Relaxed crystal structures

ScTi4Al15 (I4/m), relaxed in r2SCAN:
{"group": "I4/m", "cell": {"a": 8.623, "c": 8.612}, "sites": [["Sc", "2a", 0, 0, 0], ["Ti", "8h", 0.3971, 0.7999, 0], ["Al", "2b", 0, 0, 0.5], ["Al", "8h", 0.8988, 0.3059, 0], ["Al", "4d", 0, 0.5, 0.25], ["Al", "16i", 0.2028, 0.9, 0.2522]]}

Fe4CoBe20Al5 (I-4), relaxed in r2SCAN:
{"group": "I-4", "cell": {"a": 9.489, "c": 5.993}, "sites": [["Co", "2a", 0, 0, 0], ["Fe", "8g", 0.3996, 0.1999, 0.0001], ["Al", "2d", 0, 0.5, 0.75], ["Al", "8g", 0.401, 0.6981, 0.7478], ["Be", "8g", 0.2989, 0.1492, 0.3739], ["Be", "8g", 0.6993, 0.3492, 0.3729], ["Be", "8g", 0.0987, 0.5496, 0.3739], ["Be", "8g", 0.4986, 0.7496, 0.3737], ["Be", "8g", 0.8994, 0.9498, 0.3739]]}

Fe4CoBe20Al5 (I-4), relaxed in PBEsol:
{"group": "I-4", "cell": {"a": 9.406, "c": 5.949}, "sites": [["Co", "2a", 0, 0, 0], ["Fe", "8g", 0.3995, 0.2005, -0.0002], ["Al", "2d", 0, 0.5, 0.75], ["Al", "8g", 0.4003, 0.6997, 0.7493], ["Be", "8g", 0.2988, 0.1494, 0.3731], ["Be", "8g", 0.6992, 0.3489, 0.3726], ["Be", "8g", 0.0988, 0.5489, 0.3731], ["Be", "8g", 0.4984, 0.7501, 0.3726], ["Be", "8g", 0.8981, 0.9491, 0.3749]]}

Mn2Co3Be20Al5 (I-4m2), relaxed in r2SCAN:
{"group": "I-4m2", "cell": {"a": 4.241, "c": 30.115}, "sites": [["Co", "2a", 0, 0, 0], ["Co", "4e", 0, 0, 0.201], ["Mn", "4e", 0, 0, 0.3999], ["Al", "2c", 0, 0.5, 0.25], ["Al", "4f", 0, 0.5, 0.0482], ["Al", "4f", 0, 0.5, 0.6526], ["Be", "8i", 0.2513, 0, 0.0747], ["Be", "8i", 0.2511, 0, 0.2742], ["Be", "8i", 0.2531, 0, 0.4749], ["Be", "8i", 0.2526, 0, 0.6758], ["Be", "8i", 0.2505, 0, 0.8736]]}

Mn3Ni2Be20Al5 (I-4m2), relaxed in r2SCAN:
{"group": "I-4m2", "cell": {"a": 4.277, "c": 30.272}, "sites": [["Mn", "2a", 0, 0, 0], ["Mn", "4e", 0, 0, 0.1993], ["Ni", "4e", 0, 0, 0.4002], ["Al", "2c", 0, 0.5, 0.25], ["Al", "4f", 0, 0.5, 0.0499], ["Al", "4f", 0, 0.5, 0.649], ["Be", "8i", 0.2492, 0, 0.074], ["Be", "8i", 0.2529, 0, 0.2748], ["Be", "8i", 0.2559, 0, 0.4753], ["Be", "8i", 0.2555, 0, 0.6748], ["Be", "8i", 0.2501, 0, 0.875]]}

VCo4Be20Al5 (I-4), relaxed in r2SCAN:
{"group": "I-4", "cell": {"a": 9.5, "c": 6.006}, "sites": [["V", "2a", 0, 0, 0], ["Co", "8g", 0.4008, 0.1976, 0.0001], ["Al", "2d", 0, 0.5, 0.75], ["Al", "8g", 0.3974, 0.7047, 0.7566], ["Be", "8g", 0.3003, 0.1497, 0.3739], ["Be", "8g", 0.7003, 0.3478, 0.3724], ["Be", "8g", 0.0988, 0.5491, 0.3741], ["Be", "8g", 0.4979, 0.7523, 0.3723], ["Be", "8g", 0.8978, 0.9486, 0.3762]]}

Fe5Be19Al5B (R3m), relaxed in r2SCAN:
{"group": "R3m", "cell": {"a": 4.228, "c": 51.544}, "sites": [["Al", "3a", 0, 0, 0], ["Al", "3a", 0, 0, 0.1978], ["Al", "3a", 0, 0, 0.4006], ["Al", "3a", 0, 0, 0.5989], ["Al", "3a", 0, 0, 0.7997], ["Fe", "3a", 0, 0, 0.0506], ["Fe", "3a", 0, 0, 0.2488], ["Fe", "3a", 0, 0, 0.4499], ["Fe", "3a", 0, 0, 0.6496], ["Fe", "3a", 0, 0, 0.8481], ["B", "3a", 0, 0, 0.1244], ["Be", "3a", 0, 0, 0.3244], ["Be", "3a", 0, 0, 0.523], ["Be", "3a", 0, 0, 0.7251], ["Be", "3a", 0, 0, 0.9235], ["Be", "9b", 0.1672, 0.8328, 0.1563], ["Be", "9b", 0.1683, 0.8317, 0.3585], ["Be", "9b", 0.1688, 0.8312, 0.5567], ["Be", "9b", 0.17, 0.83, 0.7596], ["Be", "9b", 0.1684, 0.8316, 0.9577]]}

MnBe3AlB (R3m), relaxed in r2SCAN:
{"group": "R3m", "cell": {"a": 4.203, "c": 10.085}, "sites": [["Al", "3a", 0, 0, 0], ["Mn", "3a", 0, 0, 0.2498], ["B", "3a", 0, 0, 0.622], ["Be", "9b", 0.8319, 0.1681, 0.7911]]}

Mn3Ni2Be20Al5 (C2), relaxed in r2SCAN:
{"group": "C2", "cell": {"a": 13.505, "b": 6.052, "c": 9.552, "beta": 134.91}, "sites": [["Mn", "2a", 0, 0, 0], ["Mn", "4c", 0.4011, 0.001, 0.5993], ["Ni", "4c", 0.1992, -0.0009, 0.8002], ["Al", "2b", 0, 0.24, 0.5], ["Al", "4c", 0.1981, 0.2531, 0.2951], ["Al", "4c", 0.3977, 0.2502, 0.0964], ["Be", "4c", 0.1489, 0.3746, 0.8502], ["Be", "4c", 0.3502, 0.3748, 0.6517], ["Be", "4c", 0.5509, 0.3714, 0.4521], ["Be", "4c", 0.7472, 0.3766, 0.2474], ["Be", "4c", 0.9509, 0.3701, 0.0515], ["Be", "4c", 0.7016, 0.626, 0.5532], ["Be", "4c", 0.9005, 0.6259, 0.3496], ["Be", "4c", 0.0991, 0.6286, 0.1504], ["Be", "4c", 0.3028, 0.6235, 0.9533], ["Be", "4c", 0.4994, 0.6265, 0.7504]]}

Cr2CoNi2Be20Al5 (I-4m2), relaxed in r2SCAN:
{"group": "I-4m2", "cell": {"a": 4.271, "c": 30.294}, "sites": [["Co", "2a", 0, 0, 0], ["Ni", "4e", 0, 0, 0.2022], ["Cr", "4e", 0, 0, 0.3995], ["Al", "2c", 0, 0.5, 0.25], ["Al", "4f", 0, 0.5, 0.0476], ["Al", "4f", 0, 0.5, 0.6504], ["Be", "8i", 0.2506, 0, 0.0742], ["Be", "8i", 0.2527, 0, 0.2746], ["Be", "8i", 0.2529, 0, 0.4751], ["Be", "8i", 0.2496, 0, 0.6749], ["Be", "8i", 0.2534, 0, 0.8748]]}

Mn3Ni2Be20Al5 (C2), relaxed in PBEsol:
{"group": "C2", "cell": {"a": 13.395, "b": 5.994, "c": 9.463, "beta": 134.96}, "sites": [["Mn", "2a", 0, 0, 0], ["Mn", "4c", 0.4021, -0.0003, 0.6011], ["Ni", "4c", 0.1993, -0.0002, 0.8004], ["Al", "2b", 0, 0.2462, 0.5], ["Al", "4c", 0.1999, 0.2516, 0.2996], ["Al", "4c", 0.3993, 0.2495, 0.0988], ["Be", "4c", 0.1481, 0.376, 0.8498], ["Be", "4c", 0.3492, 0.3728, 0.6492], ["Be", "4c", 0.5507, 0.3698, 0.4514], ["Be", "4c", 0.7463, 0.3788, 0.2482], ["Be", "4c", 0.9527, 0.3702, 0.0542], ["Be", "4c", 0.7015, 0.6284, 0.5518], ["Be", "4c", 0.902, 0.6223, 0.3523], ["Be", "4c", 0.0988, 0.6284, 0.1519], ["Be", "4c", 0.3039, 0.6236, 0.9538], ["Be", "4c", 0.4989, 0.6293, 0.7492]]}

Mn3Ni2Be20Al5 (Cmc21), relaxed in r2SCAN:
{"group": "Cmc2_1", "cell": {"a": 4.279, "b": 37.028, "c": 6.957}, "sites": [["Mn", "4a", 0, 0.0661, 0.0591], ["Mn", "4a", 0, 0.2667, 0.0625], ["Ni", "4a", 0, 0.4671, 0.0609], ["Ni", "4a", 0, 0.6662, 0.0639], ["Mn", "4a", 0, 0.8669, 0.0619], ["Al", "4a", 0, 0.0666, 0.4396], ["Al", "4a", 0, 0.2675, 0.4433], ["Al", "4a", 0, 0.467, 0.4402], ["Al", "4a", 0, 0.666, 0.4396], ["Al", "4a", 0, 0.8663, 0.4431], ["Be", "4a", 0, 0.0004, 0.0077], ["Be", "4a", 0, 0.2, 0.0131], ["Be", "4a", 0, 0.3998, 0.0088], ["Be", "4a", 0, 0.5993, 0.0087], ["Be", "4a", 0, 0.8009, 0.0106], ["Be", "4a", 0, 0.166, 0.2564], ["Be", "4a", 0, 0.3669, 0.2522], ["Be", "4a", 0, 0.5662, 0.2503], ["Be", "4a", 0, 0.7666, 0.2561], ["Be", "4a", 0, 0.9668, 0.2555], ["Be", "8b", 0.7514, 0.0172, 0.2528], ["Be", "8b", 0.7487, 0.2168, 0.2563], ["Be", "8b", 0.7466, 0.4168, 0.2536], ["Be", "8b", 0.746, 0.6162, 0.2534], ["Be", "8b", 0.7499, 0.8174, 0.2569]]}

Mn3Ni2Be20Al5 (R3m), relaxed in r2SCAN:
{"group": "R3m", "cell": {"a": 4.298, "c": 53.398}, "sites": [["Al", "3a", 0, 0, 0], ["Al", "3a", 0, 0, 0.2008], ["Al", "3a", 0, 0, 0.3994], ["Al", "3a", 0, 0, 0.5987], ["Al", "3a", 0, 0, 0.7999], ["Mn", "3a", 0, 0, 0.0504], ["Mn", "3a", 0, 0, 0.2502], ["Be", "3a", 0, 0, 0.4503], ["Be", "3a", 0, 0, 0.6506], ["Mn", "3a", 0, 0, 0.8503], ["Ni", "3a", 0, 0, 0.1251], ["Ni", "3a", 0, 0, 0.3247], ["Be", "3a", 0, 0, 0.5245], ["Be", "3a", 0, 0, 0.725], ["Be", "3a", 0, 0, 0.9252], ["Be", "9b", 0.1658, 0.8342, 0.1594], ["Be", "9b", 0.1659, 0.8341, 0.3591], ["Be", "9b", 0.1688, 0.8312, 0.5584], ["Be", "9b", 0.1695, 0.8305, 0.758], ["Be", "9b", 0.1692, 0.8308, 0.9578]]}

Mn3Ni2Be20Al5 (Imm2), relaxed in r2SCAN:
{"group": "Imm2", "cell": {"a": 4.276, "b": 21.377, "c": 6.051}, "sites": [["Mn", "2a", 0, 0, 0], ["Mn", "4d", 0, 0.2002, 0.0013], ["Ni", "4d", 0, 0.4007, -0.0001], ["Al", "2b", 0, 0.5, 0.2489], ["Al", "4d", 0, 0.0998, 0.2535], ["Al", "4d", 0, 0.302, 0.2492], ["Be", "4c", 0.2501, 0, 0.3725], ["Be", "8e", 0.2523, 0.1997, 0.3747], ["Be", "8e", 0.2548, 0.4004, 0.3768], ["Be", "4d", 0, 0.0497, 0.6288], ["Be", "4d", 0, 0.2501, 0.6284], ["Be", "4d", 0, 0.4513, 0.6241], ["Be", "4d", 0, 0.6506, 0.6246], ["Be", "4d", 0, 0.851, 0.6282]]}
